Relaxed structures: P63/mmc Cd(0001) on R-3m NaErS2(0001)

7 cells of Cd(0001) on 4 of NaErS2(0001), with [41-50] along [1-210]; the film is strained by −0.7% and −0.7% in the plane and +1.8% along its normal. The learned potential PET-MAD placed the film on the substrate, for up to three pairs of terminations. DFT then relaxed up to 6 Å on each side of the interface, with the rest of the substrate held and the rest of the film rigid, and the same atoms of each slab alone.

The interface (Cd35Er12Na12S24), relaxed in r2SCAN+rVV10:
83
Lattice="-7.828 0 0 3.914 -6.7792 0 0 0 46.08" pbc="T T F"
Na -1.984 -3.405 6.734
Na -3.941 -0.015 6.734
S -0.007 -4.523 8.1
S -1.964 -1.134 8.1
S -3.913 -4.517 8.154
S -5.87 -1.127 8.154
Er 1.971 -5.643 9.634
Er 0.014 -2.253 9.634
Er -1.98 -5.661 9.684
Er -3.937 -2.271 9.684
S 0.017 -6.767 11.186
S -1.94 -3.377 11.186
S 1.937 -3.4 11.19
S -0.02 -0.01 11.19
Na -3.914 -4.519 12.969
Na 0 -4.519 12.969
Na -5.871 -1.13 12.969
Na -1.957 -1.13 12.969
S -1.957 -5.649 14.745
S 1.957 -5.649 14.745
S -3.914 -2.26 14.745
S 0 -2.26 14.745
Er -1.957 -3.39 16.242
Er 1.957 -3.39 16.242
Er -3.914 0 16.242
Er 0 0 16.242
S -3.914 -4.519 17.739
S 0 -4.519 17.739
S -5.871 -1.13 17.739
S -1.957 -1.13 17.739
Na -1.957 -5.649 19.515
Na 1.957 -5.649 19.515
Na -3.914 -2.26 19.515
Na 0 -2.26 19.515
S 0.002 -6.776 21.311
S -5.873 -3.379 21.295
S -1.941 -3.381 21.323
S -7.819 -0.005 21.295
Er -3.93 -4.527 22.794
Er 0.03 -4.518 22.81
Er -5.876 -1.133 22.799
Er -1.941 -1.104 22.808
S -1.969 -5.662 24.277
S 1.979 -5.636 24.283
S -3.929 -2.257 24.267
S 0.03 -2.245 24.379
Na 0.018 -6.763 25.702
Na -2.026 -3.425 25.683
Cd 0.572 -2.007 27.166
Cd -5.019 -3.94 27.815
Cd -2.764 -5.9 27.942
Cd -1.617 -0.102 28.114
Cd 0.047 -4.839 28.28
Cd -4.562 -1.099 28.421
Cd -2.211 -2.937 28.534
Cd -4.423 -5.483 30.808
Cd 1.169 -3.535 30.883
Cd -6.134 -0.641 30.944
Cd 0.625 -6.452 30.964
Cd -1.627 -4.545 31
Cd -3.901 -2.6 31.027
Cd -1.047 -1.599 30.982
Cd -2.763 -5.825 33.66
Cd 0.032 -4.857 33.66
Cd -5 -3.888 33.66
Cd -2.204 -2.92 33.66
Cd 0.592 -1.951 33.66
Cd -4.441 -0.983 33.66
Cd -1.645 -0.014 33.66
Cd 0.592 -6.472 36.429
Cd -4.44 -5.503 36.429
Cd -1.644 -4.535 36.429
Cd 1.151 -3.567 36.429
Cd -3.881 -2.598 36.429
Cd -1.085 -1.63 36.429
Cd -6.118 -0.661 36.429
Cd -2.769 -5.827 39.277
Cd 0.027 -4.858 39.277
Cd -5.005 -3.89 39.277
Cd -2.21 -2.921 39.277
Cd 0.586 -1.953 39.277
Cd -4.446 -0.984 39.277
Cd -1.65 -0.016 39.277

The strained slab of P63/mmc Cd(0001) alone (Cd35), relaxed in r2SCAN+rVV10:
35
Lattice="-7.828 0 0 3.914 -6.7792 0 0 0 25.6" pbc="T T F"
Cd 2.286 -6.748 7.189
Cd -2.747 -5.779 7.189
Cd 0.049 -4.811 7.189
Cd -4.983 -3.842 7.189
Cd -2.188 -2.874 7.189
Cd 0.608 -1.905 7.189
Cd -4.424 -0.937 7.189
Cd 0.609 -6.421 10.037
Cd -4.423 -5.453 10.037
Cd -1.627 -4.484 10.037
Cd 1.169 -3.516 10.037
Cd -3.864 -2.547 10.037
Cd -1.068 -1.579 10.037
Cd -6.1 -0.611 10.037
Cd 2.288 -6.748 12.794
Cd -2.745 -5.78 12.794
Cd 0.051 -4.811 12.794
Cd -4.981 -3.843 12.794
Cd -2.185 -2.874 12.794
Cd 0.61 -1.906 12.794
Cd -4.422 -0.937 12.794
Cd 0.611 -6.426 15.563
Cd -4.421 -5.458 15.563
Cd -1.626 -4.489 15.563
Cd 1.17 -3.521 15.563
Cd -3.862 -2.552 15.563
Cd -1.067 -1.584 15.563
Cd -6.099 -0.616 15.563
Cd 2.282 -6.75 18.411
Cd -2.75 -5.781 18.411
Cd 0.046 -4.813 18.411
Cd -4.987 -3.844 18.411
Cd -2.191 -2.876 18.411
Cd 0.605 -1.907 18.411
Cd -4.428 -0.939 18.411
